Relaxed surfaces of PtSc6N4 (I4/mmm)

Miller indices refer to the conventional cell with roughly a = 3.2 Å, c = 28.8 Å. A slab's termination, or an adsorbate's site, needn't be the most stable one. Unless it was free, the lattice is the bulk crystal's, which may come from another functional.

A (110) slab (20 N, 5 Pt and 30 Sc atoms), relaxed in r2SCAN:
55
Lattice="4.5828 0 0 -2.2914 14.2381 0 0 0 24.0655" pbc="T T F"
Sc 2.291 1.622 7.202
Sc 0 12.616 7.202
Pt 0 0 7.439
N 2.291 3.709 7.525
N 0 10.529 7.525
Sc 0 3.924 7.584
N 0 6.004 7.566
Sc 2.291 6.04 7.623
Sc 0 8.198 7.623
N 2.291 8.234 7.566
Sc 2.291 10.314 7.584
Pt 2.291 0 9.521
Sc 0 1.531 9.655
N 0 3.699 9.735
N 2.291 10.539 9.735
Sc 2.291 12.707 9.655
Sc 2.291 3.83 9.768
Sc 0 6.022 9.821
N 2.291 5.981 9.769
Sc 2.291 8.216 9.821
N 0 8.257 9.769
Sc 0 10.408 9.768
Pt 0 0 12.033
Sc 2.291 1.516 12.033
N 2.291 3.654 12.033
Sc 0 3.828 12.033
N 0 5.973 12.033
Sc 2.291 6.008 12.033
Sc 0 8.23 12.033
N 2.291 8.265 12.033
Sc 2.291 10.41 12.033
N 0 10.584 12.033
Sc 0 12.722 12.033
Sc 0 6.022 14.245
Sc 2.291 8.216 14.245
N 0 3.699 14.33
Sc 2.291 3.83 14.297
N 2.291 5.981 14.297
N 0 8.257 14.297
Sc 0 10.408 14.297
N 2.291 10.539 14.33
Sc 0 1.531 14.41
Sc 2.291 12.707 14.41
Pt 2.291 0 14.544
Sc 2.291 6.04 16.443
Sc 0 8.198 16.443
N 2.291 3.709 16.541
Sc 0 3.924 16.481
N 0 6.004 16.5
N 2.291 8.234 16.5
Sc 2.291 10.314 16.481
N 0 10.529 16.541
Pt 0 0 16.626
Sc 2.291 1.622 16.864
Sc 0 12.616 16.864

A (001) slab (4 N, 1 Pt and 6 Sc atoms), relaxed in r2SCAN with the first 4 atoms held:
11
Lattice="3.2405 0 0 0 3.2405 0 0 0 27.006" pbc="T T F"
N 0 0 12.71
Sc 1.62 1.62 12.896
Sc 0 0 15.047
N 1.62 1.62 15.005
Sc 0 0 7.426
Pt 1.62 1.62 8.965
Sc 0 0 10.557
N 0 0 17.247
Sc 1.62 1.62 17.263
Sc 0 0 19.408
N 1.62 1.62 19.424

A (112) slab (40 N, 10 Pt and 60 Sc atoms), relaxed in r2SCAN:
110
Lattice="9.1655 0 0 0 14.4213 0 0 0 26.2114" pbc="T T F"
Pt 0 0.812 7.395
Sc 2.423 1.689 7.579
Sc 6.742 1.686 7.579
N 2.309 3.666 8.15
N 6.856 3.666 8.15
Sc -0.001 3.808 8.196
Sc 4.584 3.895 8.238
N 0 5.897 8.516
N 4.583 5.944 8.535
Sc 2.281 5.942 8.588
Sc 6.884 5.942 8.589
Sc 0 8.065 8.921
N 2.286 8.125 8.874
Sc 4.583 8.077 8.925
N 6.88 8.125 8.874
Sc 0 12.521 9.128
Sc 2.286 10.167 9.214
Sc 6.88 10.167 9.215
N 0 10.412 9.174
N 4.583 10.406 9.184
Sc 4.583 12.497 9.182
Pt 2.309 14.107 9.619
Pt 6.857 14.106 9.614
Sc 4.583 1.162 9.831
Sc 0 1.17 9.873
N 0 3.293 10.3
N 4.583 3.302 10.323
Sc 2.3 3.426 10.373
Sc 6.866 3.426 10.373
N 2.29 5.548 10.696
N 6.876 5.548 10.697
Sc -0.001 5.568 10.745
Sc 4.584 5.584 10.76
N 0 7.795 11.047
Sc 2.289 7.745 11.096
Sc 6.877 7.744 11.097
N 4.583 7.8 11.053
Sc 0 9.926 11.39
Sc 4.583 9.922 11.395
N 2.289 10.061 11.371
N 6.876 10.059 11.372
Sc 2.292 12.193 11.667
Sc 6.874 12.191 11.67
Pt 9.161 13.636 11.808
Pt 4.588 13.651 11.808
Sc 2.297 0.751 12.202
Sc 6.869 0.755 12.2
N 2.29 2.876 12.56
N 6.876 2.879 12.563
Sc 4.584 3.048 12.58
Sc 9.165 3.05 12.582
N -0.001 5.167 12.925
Sc 2.29 5.203 12.933
N 4.584 5.17 12.93
Sc 6.875 5.204 12.936
N 2.29 7.431 13.281
Sc 4.584 7.398 13.278
N 6.875 7.434 13.287
Sc 9.164 7.397 13.275
Sc 2.29 9.553 13.632
Sc 6.875 9.551 13.63
N 9.164 9.721 13.649
N 4.585 9.725 13.651
Sc 0.005 11.846 14.011
Sc 4.577 11.85 14.009
Pt 2.287 13.371 14.404
Pt 6.878 13.387 14.404
Sc 0 0.41 14.541
Sc 4.582 0.408 14.544
N 4.585 2.54 14.84
N 9.163 2.542 14.839
Sc 2.291 2.678 14.816
Sc 6.874 2.675 14.821
Sc 4.586 4.856 15.115
Sc 9.163 4.856 15.114
N 2.291 4.801 15.158
N 6.874 4.806 15.165
Sc 2.291 7.017 15.451
Sc 6.875 7.033 15.466
N 4.585 7.053 15.515
N 9.164 7.053 15.514
Sc 0.008 9.174 15.838
Sc 4.574 9.175 15.839
N 2.291 9.299 15.889
N 6.874 9.308 15.911
Sc 6.874 11.431 16.339
Sc 2.291 11.439 16.381
Pt 0.017 12.916 16.597
Pt 4.566 12.915 16.593
Sc 2.291 0.104 17.03
N 2.291 2.195 17.028
N 6.874 2.188 17.038
Sc 4.588 2.434 16.998
Sc 9.16 2.434 16.997
Sc 6.875 0.08 17.083
Sc 2.291 4.524 17.286
N 4.588 4.476 17.338
Sc 6.875 4.536 17.291
N 9.16 4.476 17.337
Sc 4.593 6.659 17.623
Sc 9.155 6.659 17.622
N 2.291 6.657 17.677
N 6.874 6.703 17.695
Sc 2.29 8.706 17.973
Sc 6.875 8.792 18.016
N 0.018 8.935 18.061
N 4.565 8.935 18.061
Sc 0.132 10.914 18.632
Sc 4.451 10.912 18.632
Pt 6.874 11.789 18.816

A (114) slab (20 N, 5 Pt and 30 Sc atoms), relaxed in r2SCAN:
55
Lattice="4.5828 0 0 2.2914 14.9574 0 0 0 27.0288" pbc="T T F"
Sc 2.291 0.395 7.317
N 2.291 2.197 8.185
Sc 4.583 2.362 8.324
N 4.583 4.336 8.943
Sc 2.291 4.348 9.007
Pt 4.583 13.362 9.14
Sc 2.291 14.36 9.479
N 2.291 6.441 9.632
Sc 4.583 6.388 9.671
N 4.583 1.442 10.279
Sc 2.291 8.398 10.289
N 4.583 8.619 10.289
Sc 2.291 1.554 10.36
Sc 4.583 10.704 10.531
N 2.291 3.606 11.017
Sc 4.583 3.629 11.081
Pt 2.291 12.131 11.321
N 4.583 5.77 11.727
Sc 4.583 13.596 11.742
Sc 2.291 5.71 11.763
N 2.291 0.694 12.436
Sc 4.583 7.808 12.402
N 2.291 7.942 12.401
Sc 4.583 0.844 12.48
Sc 2.291 10.007 13.026
Sc 2.291 2.912 13.169
N 4.583 2.882 13.158
Pt 4.583 11.447 13.514
Sc 4.583 5.025 13.86
N 2.291 5.055 13.871
Sc 2.291 12.887 14.003
Sc 2.291 7.093 14.549
Sc 2.291 0.128 14.627
N 4.583 7.243 14.593
N 2.291 14.952 14.628
N 2.291 2.167 15.302
Sc 4.583 2.227 15.265
Sc 4.583 9.298 15.286
Pt 2.291 10.764 15.708
Sc 2.291 4.308 15.948
N 4.583 4.331 16.012
Sc 4.583 12.19 16.497
Sc 4.583 6.383 16.668
N 4.583 14.275 16.74
Sc 2.291 14.496 16.74
N 2.291 6.495 16.75
Sc 2.291 1.549 17.358
N 4.583 1.496 17.397
Sc 2.291 8.534 17.55
Pt 4.583 9.532 17.889
Sc 4.583 3.588 18.022
N 2.291 3.601 18.086
Sc 2.291 5.575 18.705
N 4.583 5.74 18.844
Sc 4.583 7.542 19.712
